Relaxed crystal structures

Ba2Sr2Sn3O10 (Cmce), relaxed in r2SCAN+rVV10:
{"group": "Cmce", "cell": {"a": 5.79, "b": 28.94, "c": 5.807}, "sites": [["Ba", "8f", 0, 0.4292, -0.0007], ["Sr", "8f", 0, 0.2955, 0.9878], ["Sn", "4a", 0, 0, 0], ["Sn", "8f", 0, 0.1433, -0.0003], ["O", "8e", 0.25, 0.0023, 0.25], ["O", "8f", 0, 0.0714, 0.9824], ["O", "8e", 0.25, 0.1395, 0.25], ["O", "8e", 0.25, 0.1463, 0.75], ["O", "8f", 0, 0.2133, 0.0298]]}

Ba3Sr2Sn4O13 (Cmcm), relaxed in r2SCAN+rVV10:
{"group": "Cmcm", "cell": {"a": 37.177, "b": 5.809, "c": 5.799}, "sites": [["Ba", "4c", 0, 0.7501, 0.25], ["Ba", "8g", 0.1105, 0.7494, 0.25], ["Sr", "8g", 0.2145, 0.7383, 0.25], ["Sn", "8g", 0.0555, 0.2495, 0.25], ["Sn", "8g", 0.1669, 0.2497, 0.25], ["O", "4c", 0, 0.2607, 0.25], ["O", "8g", 0.111, 0.2351, 0.25], ["O", "8g", 0.2214, 0.2776, 0.25], ["O", "8e", 0.0541, 0, 0], ["O", "8e", 0.5568, 0, 0], ["O", "8e", 0.169, 0, 0], ["O", "8e", 0.6642, 0, 0]]}

Ba2Ca2Sn3O10 (Cmce), relaxed in r2SCAN+rVV10:
{"group": "Cmce", "cell": {"a": 5.764, "b": 28.022, "c": 5.814}, "sites": [["Ba", "8f", 0, 0.427, -0.0023], ["Ca", "8f", 0, 0.2935, 0.9702], ["Sn", "4a", 0, 0, 0], ["Sn", "8f", 0, 0.1482, -0.001], ["O", "8e", 0.25, 0.0045, 0.25], ["O", "8f", 0, 0.0738, 0.9658], ["O", "8e", 0.25, 0.1403, 0.25], ["O", "8e", 0.25, 0.1562, 0.75], ["O", "8f", 0, 0.2183, 0.0723]]}

Ba3Sr2Sn4O13 (Cmcm), relaxed in r2SCAN+rVV10:
{"group": "Cmcm", "cell": {"a": 37.582, "b": 5.805, "c": 5.778}, "sites": [["Ba", "4c", 0, 0.2464, 0.25], ["Ba", "8g", 0.2131, 0.2508, 0.25], ["Sr", "8g", 0.1077, 0.2466, 0.25], ["Sn", "8g", 0.0549, 0.7496, 0.25], ["Sn", "8g", 0.1616, 0.7498, 0.25], ["O", "4c", 0, 0.7134, 0.25], ["O", "8e", 0.0507, 0, 0], ["O", "8e", 0.1647, 0, 0], ["O", "8e", 0.3443, 0, 0], ["O", "8e", 0.4393, 0, 0], ["O", "8g", 0.1081, 0.8026, 0.25], ["O", "8g", 0.2165, 0.7248, 0.25]]}

Ba3Sr2Sn4O13 (P4/mmm), relaxed in r2SCAN+rVV10:
{"group": "P4/mmm", "cell": {"a": 4.101, "c": 37.223}, "sites": [["Ba", "2h", 0.5, 0.5, 0.0551], ["Ba", "2g", 0, 0, 0.4446], ["Ba", "2g", 0, 0, 0.3341], ["Sr", "2h", 0.5, 0.5, 0.159], ["Sr", "2g", 0, 0, 0.2301], ["Sn", "1a", 0, 0, 0], ["Sn", "2g", 0, 0, 0.1114], ["Sn", "1d", 0.5, 0.5, 0.5], ["Sn", "2h", 0.5, 0.5, 0.389], ["Sn", "2h", 0.5, 0.5, 0.2777], ["O", "2f", 0, 0.5, 0], ["O", "2g", 0, 0, 0.0555], ["O", "4i", 0, 0.5, 0.111], ["O", "2g", 0, 0, 0.166], ["O", "2e", 0, 0.5, 0.5], ["O", "2h", 0.5, 0.5, 0.4445], ["O", "4i", 0, 0.5, 0.3891], ["O", "2h", 0.5, 0.5, 0.3336], ["O", "4i", 0, 0.5, 0.2781], ["O", "2h", 0.5, 0.5, 0.2232]]}
